Relaxed surfaces of AuK3O2 (Ibam)

Miller indices refer to the conventional cell with roughly a = 6.1 Å, b = 11.7 Å, c = 6.9 Å. A slab's termination, or an adsorbate's site, needn't be the most stable one. Unless it was free, the lattice is the bulk crystal's, which may come from another functional.

A (010) slab (4 Au, 12 K and 8 O atoms), relaxed in r2SCAN with the first 8 atoms held:
24
Lattice="5.9666 0 0 0 7.0012 0 0 0 26.9064" pbc="T T F"
O 4.506 0 11.972
O 1.461 3.501 11.972
K 0 1.75 13.268
K 0 5.251 13.268
K 2.983 1.75 13.638
K 2.983 5.251 13.638
O 1.522 0 14.934
O 4.444 3.501 14.934
K 0 1.75 7.883
K 0 5.251 7.883
O 1.338 0 9.037
O 4.628 3.501 9.037
K 2.983 1.75 10.313
K 2.983 5.251 10.313
Au 5.909 0 10.518
Au 0.058 3.501 10.518
Au 2.925 0 16.389
Au 3.041 3.501 16.389
K 0 1.75 16.594
K 0 5.251 16.594
O 4.322 0 17.869
O 1.645 3.501 17.869
K 2.983 1.75 19.023
K 2.983 5.251 19.023

A (112) slab (8 Au, 24 K and 16 O atoms), relaxed in r2SCAN with the first 22 atoms held:
48
Lattice="7.4478 0 0 0.6229 11.2376 0 0 0 26.4859" pbc="T T F"
K 2.08 1.57 11.004
K 6.116 7.189 11.004
O 7.101 0.672 11.426
Au 6.547 2.621 11.781
K 1.117 5.43 11.781
Au 3.135 8.24 11.781
K 5.152 11.049 11.781
O 5.994 4.57 12.136
K 3.566 3.672 12.558
K 7.601 9.29 12.558
O 4.859 8.553 12.858
O 3.178 1.308 13.628
K 0.435 0.571 13.928
K 4.47 6.19 13.928
O 2.043 5.292 14.35
Au 4.902 1.622 14.705
K 6.919 4.431 14.705
Au 1.489 7.241 14.705
K 3.507 10.05 14.705
O 0.936 9.19 15.059
K 1.921 2.672 15.482
K 5.956 8.291 15.482
K 6.266 5.879 6.991
K 3.419 2.305 7.863
O 6.217 3.451 7.951
O 5.05 7.335 8.601
Au 0.586 3.719 8.802
Au 4.697 9.315 8.85
K 2.525 6.628 8.864
K 6.071 1 8.957
O 3.557 0.039 9.208
K 1.729 10.124 9.571
O 2.402 3.951 9.725
K 4.915 4.693 9.743
O 1.388 7.895 10.802
O 6.649 1.966 15.683
K 3.121 5.169 16.743
O 5.635 5.91 16.761
K 6.931 10.975 16.915
O 4.48 9.822 17.278
K 1.965 8.862 17.529
Au 3.339 0.546 17.636
K 5.512 3.233 17.621
Au 7.451 6.142 17.684
O 2.986 2.527 17.884
O 1.819 6.411 18.535
K 4.618 7.556 18.623
K 1.77 3.982 19.495

A (001) slab (6 Au, 18 K and 12 O atoms), relaxed in r2SCAN with the first 18 atoms held:
36
Lattice="5.9666 0 0 0 11.7159 0 0 0 26.0618" pbc="T T F"
K 2.983 0 11.281
K 0 2.744 11.281
K 2.983 3.114 11.281
K 0 5.858 11.281
K 2.983 8.602 11.281
K 0 8.972 11.281
Au 0 0 13.031
O 1.461 1.448 13.031
O 4.444 4.41 13.031
Au 2.983 5.858 13.031
O 1.522 7.306 13.031
O 4.506 10.268 13.031
K 2.983 0 14.781
K 0 2.744 14.781
K 2.983 3.114 14.781
K 0 5.858 14.781
K 2.983 8.602 14.781
K 0 8.972 14.781
K 2.983 0 8.059
K 5.427 3.723 8.303
K 0.54 7.993 8.303
Au 0 0 9.441
O 4.553 1.456 9.505
Au 2.983 5.858 9.512
O 1.413 10.26 9.505
O 1.498 4.472 9.59
O 4.469 7.244 9.59
O 1.498 4.472 16.472
Au 2.983 5.858 16.55
O 4.469 7.244 16.472
Au 0 0 16.621
O 4.553 1.456 16.557
O 1.413 10.26 16.557
K 5.427 3.723 17.758
K 0.54 7.993 17.758
K 2.983 0 18.003

A (110) slab (4 Au, 12 K and 8 O atoms), relaxed in r2SCAN:
24
Lattice="7.0012 0 0 -3.5006 6.5739 0 0 0 26.1937" pbc="T T F"
K 1.782 4.828 7.916
O 0.21 3.16 8.706
K 1.613 1.126 9.079
K 5.296 1.673 9.093
O 3.287 5.79 9.732
Au 3.355 3.824 10.367
Au 0.094 3.831 10.613
O 3.428 1.859 10.945
K -1.888 6.177 11.629
K 1.642 6.402 11.672
O -0.013 4.521 12.544
K 1.777 2.46 13.089
K 5.224 2.564 13.105
O 0.013 0.504 13.65
K 1.858 5.197 14.522
K -1.613 5.421 14.565
O 3.573 3.166 15.249
Au -0.094 1.193 15.58
Au 3.646 1.201 15.826
O 0.214 5.808 16.462
K 1.705 3.352 17.1
K -1.613 3.898 17.115
O -0.21 1.864 17.488
K 5.22 0.197 18.278
